Relaxed structures: Fm-3m ZrN(100) on I-4 ZnAl2Te4(100)

13 cells of ZrN(100) on 2 of ZnAl2Te4(100), with [05-1] along [001]; the film is strained by +2.9% and +1.4% in the plane and −0.5% along its normal. The learned potential PET-MAD placed the film on the substrate, for up to three pairs of terminations. DFT then relaxed up to 6 Å on each side of the interface, with the rest of the substrate held and the rest of the film rigid, and the same atoms of each slab alone.

The interface (24 Al, 78 N, 48 Te, 12 Zn and 78 Zr atoms), relaxed in r2SCAN+rVV10:
240
Lattice="0 11.8358 0 -12.012 0 0 0 0 46.08" pbc="T T F"
Te -7.456 7.337 6.985
Te -1.45 7.337 6.985
Te -10.567 10.41 7.069
Te -4.561 10.41 7.069
Al -6.044 8.815 8.491
Al -0.038 8.815 8.491
Zn -8.61 6.426 9.013
Zn -2.604 6.426 9.013
Al -9.418 11.357 9.083
Al -3.412 11.357 9.083
Te -10.584 1.603 10.091
Te -4.578 1.603 10.091
Te -7.423 4.353 10.121
Te -1.417 4.353 10.121
Te -10.53 7.556 10.321
Te -4.524 7.556 10.321
Te -7.498 10.209 10.312
Te -1.492 10.209 10.312
Zn -6.01 0.029 11.73
Zn -0.004 0.029 11.73
Al -8.997 2.972 11.722
Al -2.991 2.972 11.722
Al -12.007 5.905 11.716
Al -6.001 5.905 11.716
Te -7.575 7.488 13.13
Te -1.569 7.488 13.13
Te -10.422 10.266 13.151
Te -4.416 10.266 13.151
Te -7.44 1.57 13.307
Te -1.434 1.57 13.307
Te -10.599 4.348 13.287
Te -4.593 4.348 13.287
Al -9.009 0 14.72
Al -3.003 0 14.72
Zn -9.009 5.918 14.72
Zn -3.003 5.918 14.72
Al -6.006 8.877 14.72
Al 0 8.877 14.72
Te -10.578 1.57 16.134
Te -4.572 1.57 16.134
Te -7.419 4.348 16.154
Te -1.413 4.348 16.154
Te -10.443 7.488 16.31
Te -4.437 7.488 16.31
Te -7.596 10.266 16.29
Te -1.59 10.266 16.29
Zn -6.006 0 17.723
Zn 0 0 17.723
Al -9.009 2.959 17.723
Al -3.003 2.959 17.723
Al -6.006 5.918 17.723
Al 0 5.918 17.723
Te -7.575 7.488 19.137
Te -1.569 7.488 19.137
Te -10.422 10.266 19.157
Te -4.416 10.266 19.157
Te -7.44 1.57 19.313
Te -1.434 1.57 19.313
Te -10.599 4.348 19.293
Te -4.593 4.348 19.293
Al -11.945 8.791 20.732
Al -8.968 11.763 20.663
Al -2.946 11.761 20.661
Zn -9.053 5.975 20.791
Zn -3.102 6.001 20.843
Al -5.96 8.807 20.75
Te -4.428 1.696 21.854
Te -10.47 1.603 21.95
Te -7.276 4.596 22.157
Te -1.28 4.715 22.222
Te -1.609 10.149 22.293
Te -7.601 10.209 22.323
Te -10.447 7.531 22.446
Te -4.587 7.504 22.524
Zn -6.171 0.342 23.082
Zn -0.272 0.321 23.172
Al -8.865 3.058 23.466
Al -2.853 3.096 23.461
Al -6.421 6.143 24.301
Al -0.179 6.339 24.294
Te -10.683 4.149 24.882
Te -1.781 1.301 25.02
Te -7.226 1.71 24.96
Te -4.248 4.548 25.064
Zr -5.476 3.307 27.604
Zr -7.266 6.109 27.616
Zr -11.959 6.962 27.61
N -11.445 9.242 27.64
N -4.037 10.161 27.639
Zr -3.541 0.599 27.711
N -5.815 1.028 27.736
Zr -8.252 1.467 27.71
N -10.502 1.921 27.698
Zr -0.766 2.442 27.665
N -7.743 3.822 27.686
Zr -9.989 4.252 27.675
N -0.416 4.693 27.706
Zr -2.686 5.142 27.653
N -9.579 6.537 27.672
N -2.231 7.425 27.665
N -6.825 8.37 27.674
Zr -9.14 8.796 27.75
N -8.672 11.053 27.669
N -1.23 0.073 27.775
N -3.099 2.848 27.753
N -5.031 5.676 27.774
Zr -4.514 7.89 27.752
Zr -1.736 9.688 27.762
Zr -6.345 10.623 27.765
Zr -10.979 11.511 27.778
N -5.435 3.331 29.824
N -2.669 5.146 29.849
N -7.289 6.066 29.847
N -11.907 6.959 29.841
N -3.576 0.605 29.871
Zr -5.877 1.078 29.95
N -8.2 1.516 29.893
N -0.805 2.426 29.859
Zr -3.12 2.882 29.937
Zr -7.74 3.804 29.939
N -10.05 4.246 29.887
Zr -0.351 4.707 29.936
Zr -4.994 5.59 29.947
Zr -9.605 6.504 29.935
Zr -2.19 7.4 29.946
N -4.513 7.879 29.875
N -9.135 8.787 29.876
Zr -11.444 9.209 29.944
N -1.735 9.694 29.885
N -6.349 10.618 29.885
N -10.973 11.518 29.892
Zr -1.269 0.152 29.966
Zr -10.502 1.988 29.956
Zr -6.836 8.325 29.951
Zr -4.044 10.168 29.951
Zr -8.659 11.072 29.957
N -1.275 0.143 32.199
Zr -3.585 0.598 32.199
N -5.895 1.054 32.199
Zr -8.205 1.509 32.199
N -10.515 1.964 32.199
Zr -0.813 2.419 32.199
N -3.123 2.874 32.199
Zr -5.433 3.33 32.199
N -7.743 3.785 32.199
Zr -10.053 4.24 32.199
N -0.351 4.695 32.199
Zr -2.661 5.151 32.199
N -4.971 5.606 32.199
Zr -7.281 6.061 32.199
N -9.591 6.516 32.199
Zr -11.901 6.971 32.199
N -2.199 7.427 32.199
Zr -4.509 7.882 32.199
N -6.819 8.337 32.199
Zr -9.129 8.792 32.199
N -11.439 9.248 32.199
Zr -1.737 9.703 32.199
N -4.047 10.158 32.199
Zr -6.357 10.613 32.199
N -8.667 11.068 32.199
Zr -10.977 11.524 32.199
Zr -1.275 0.143 34.477
N -3.585 0.598 34.477
Zr -5.895 1.054 34.477
N -8.205 1.509 34.477
Zr -10.515 1.964 34.477
N -0.813 2.419 34.477
Zr -3.123 2.874 34.477
N -5.433 3.33 34.477
Zr -7.743 3.785 34.477
N -10.053 4.24 34.477
Zr -0.351 4.695 34.477
N -2.661 5.151 34.477
Zr -4.971 5.606 34.477
N -7.281 6.061 34.477
Zr -9.591 6.516 34.477
N -11.901 6.971 34.477
Zr -2.199 7.427 34.477
N -4.509 7.882 34.477
Zr -6.819 8.337 34.477
N -9.129 8.792 34.477
Zr -11.439 9.248 34.477
N -1.737 9.703 34.477
Zr -4.047 10.158 34.477
N -6.357 10.613 34.477
Zr -8.667 11.068 34.477
N -10.977 11.524 34.477
Zr -3.585 0.598 36.74
Zr -8.205 1.509 36.74
Zr -0.813 2.419 36.74
Zr -5.433 3.33 36.74
Zr -10.053 4.24 36.74
Zr -2.661 5.151 36.74
Zr -7.281 6.061 36.74
Zr -11.901 6.971 36.74
Zr -4.509 7.882 36.74
Zr -9.129 8.792 36.74
Zr -1.737 9.703 36.74
Zr -6.357 10.613 36.74
Zr -10.977 11.524 36.74
N -1.276 0.142 36.775
N -5.896 1.052 36.775
N -10.516 1.963 36.775
N -3.124 2.873 36.775
N -7.744 3.784 36.775
N -0.352 4.694 36.775
N -4.972 5.604 36.775
N -9.592 6.515 36.775
N -2.2 7.425 36.775
N -6.82 8.336 36.775
N -11.44 9.246 36.775
N -4.048 10.157 36.775
N -8.668 11.067 36.775
Zr -1.275 0.143 38.91
Zr -5.895 1.053 38.91
Zr -10.515 1.964 38.91
Zr -3.123 2.874 38.91
Zr -7.743 3.784 38.91
Zr -0.351 4.695 38.91
Zr -4.971 5.605 38.91
Zr -9.591 6.516 38.91
Zr -2.199 7.426 38.91
Zr -6.819 8.337 38.91
Zr -11.439 9.247 38.91
Zr -4.047 10.158 38.91
Zr -8.667 11.068 38.91
N -3.587 0.598 39.09
N -8.207 1.508 39.09
N -0.815 2.418 39.09
N -5.435 3.329 39.09
N -10.055 4.239 39.09
N -2.663 5.15 39.09
N -7.283 6.06 39.09
N -11.903 6.971 39.09
N -4.511 7.881 39.09
N -9.131 8.791 39.09
N -1.739 9.702 39.09
N -6.359 10.612 39.09
N -10.979 11.523 39.09

The strained slab of Fm-3m ZrN(100) alone (78 N and 78 Zr atoms), relaxed in r2SCAN+rVV10:
156
Lattice="0 11.8358 0 -12.012 0 0 0 0 25.6" pbc="T T F"
N -1.269 0.154 7.085
N -5.889 1.064 7.085
N -10.509 1.975 7.085
N -3.117 2.886 7.085
N -7.737 3.796 7.085
N -0.344 4.707 7.085
N -4.965 5.617 7.085
N -9.585 6.527 7.085
N -2.192 7.438 7.085
N -6.813 8.348 7.085
N -11.433 9.259 7.085
N -4.041 10.169 7.085
N -8.66 11.08 7.085
Zr -3.579 0.609 7.249
Zr -8.198 1.519 7.249
Zr -0.806 2.431 7.249
Zr -5.427 3.342 7.249
Zr -10.046 4.251 7.249
Zr -2.655 5.162 7.249
Zr -7.275 6.072 7.249
Zr -11.895 6.983 7.249
Zr -4.503 7.894 7.249
Zr -9.123 8.804 7.249
Zr -1.73 9.714 7.249
Zr -6.351 10.625 7.249
Zr -10.97 11.536 7.249
Zr -1.269 0.155 9.413
N -3.578 0.61 9.38
Zr -5.888 1.065 9.413
N -8.198 1.52 9.38
Zr -10.509 1.976 9.413
N -0.807 2.431 9.38
Zr -3.117 2.886 9.413
N -5.426 3.341 9.38
Zr -7.736 3.797 9.413
N -10.046 4.252 9.38
Zr -0.344 4.707 9.413
N -2.655 5.162 9.38
Zr -4.965 5.617 9.413
N -7.274 6.073 9.38
Zr -9.584 6.528 9.413
N -11.894 6.983 9.38
Zr -2.192 7.438 9.413
N -4.502 7.894 9.38
Zr -6.813 8.348 9.413
N -9.122 8.804 9.38
Zr -11.432 9.259 9.413
N -1.73 9.714 9.38
Zr -4.041 10.17 9.413
N -6.351 10.625 9.38
Zr -8.661 11.08 9.413
N -10.97 11.535 9.38
N -1.268 0.155 11.661
Zr -3.578 0.61 11.661
N -5.888 1.065 11.661
Zr -8.198 1.52 11.661
N -10.508 1.976 11.661
Zr -0.806 2.431 11.661
N -3.116 2.886 11.661
Zr -5.426 3.341 11.661
N -7.736 3.797 11.661
Zr -10.046 4.252 11.661
N -0.344 4.707 11.661
Zr -2.654 5.162 11.661
N -4.964 5.617 11.661
Zr -7.274 6.073 11.661
N -9.584 6.528 11.661
Zr -11.894 6.983 11.661
N -2.192 7.438 11.661
Zr -4.502 7.893 11.661
N -6.812 8.349 11.661
Zr -9.122 8.804 11.661
N -11.432 9.259 11.661
Zr -1.73 9.714 11.661
N -4.04 10.17 11.661
Zr -6.35 10.625 11.661
N -8.66 11.08 11.661
Zr -10.97 11.535 11.661
Zr -1.268 0.155 13.94
N -3.578 0.61 13.94
Zr -5.888 1.065 13.94
N -8.198 1.52 13.94
Zr -10.508 1.976 13.94
N -0.806 2.431 13.94
Zr -3.116 2.886 13.94
N -5.426 3.341 13.94
Zr -7.736 3.797 13.94
N -10.046 4.252 13.94
Zr -0.344 4.707 13.94
N -2.654 5.162 13.94
Zr -4.964 5.617 13.94
N -7.274 6.073 13.94
Zr -9.584 6.528 13.94
N -11.894 6.983 13.94
Zr -2.192 7.438 13.94
N -4.502 7.893 13.94
Zr -6.812 8.349 13.94
N -9.122 8.804 13.94
Zr -11.432 9.259 13.94
N -1.73 9.714 13.94
Zr -4.04 10.17 13.94
N -6.35 10.625 13.94
Zr -8.66 11.08 13.94
N -10.97 11.535 13.94
N -1.27 0.153 16.237
Zr -3.578 0.61 16.203
N -5.889 1.064 16.237
Zr -8.198 1.52 16.203
N -10.509 1.974 16.237
Zr -0.806 2.431 16.203
N -3.118 2.885 16.237
Zr -5.426 3.341 16.203
N -7.738 3.795 16.237
Zr -10.046 4.252 16.203
N -0.345 4.706 16.237
Zr -2.654 5.162 16.203
N -4.965 5.616 16.237
Zr -7.274 6.073 16.203
N -9.585 6.527 16.237
Zr -11.894 6.983 16.203
N -2.193 7.437 16.237
Zr -4.502 7.894 16.203
N -6.814 8.347 16.237
Zr -9.122 8.804 16.203
N -11.434 9.258 16.237
Zr -1.73 9.714 16.203
N -4.042 10.168 16.237
Zr -6.35 10.625 16.203
N -8.662 11.079 16.237
Zr -10.97 11.535 16.203
Zr -1.268 0.154 18.372
Zr -5.889 1.065 18.372
Zr -10.508 1.975 18.372
Zr -3.116 2.886 18.372
Zr -7.737 3.796 18.372
Zr -0.344 4.707 18.372
Zr -4.965 5.617 18.372
Zr -9.585 6.527 18.372
Zr -2.192 7.438 18.372
Zr -6.812 8.348 18.372
Zr -11.432 9.259 18.372
Zr -4.04 10.169 18.372
Zr -8.661 11.08 18.372
N -3.58 0.609 18.553
N -8.2 1.52 18.553
N -0.808 2.43 18.553
N -5.428 3.34 18.553
N -10.048 4.251 18.553
N -2.656 5.161 18.553
N -7.276 6.072 18.553
N -11.896 6.982 18.553
N -4.504 7.893 18.553
N -9.124 8.803 18.553
N -1.732 9.713 18.553
N -6.352 10.624 18.553
N -10.972 11.534 18.553
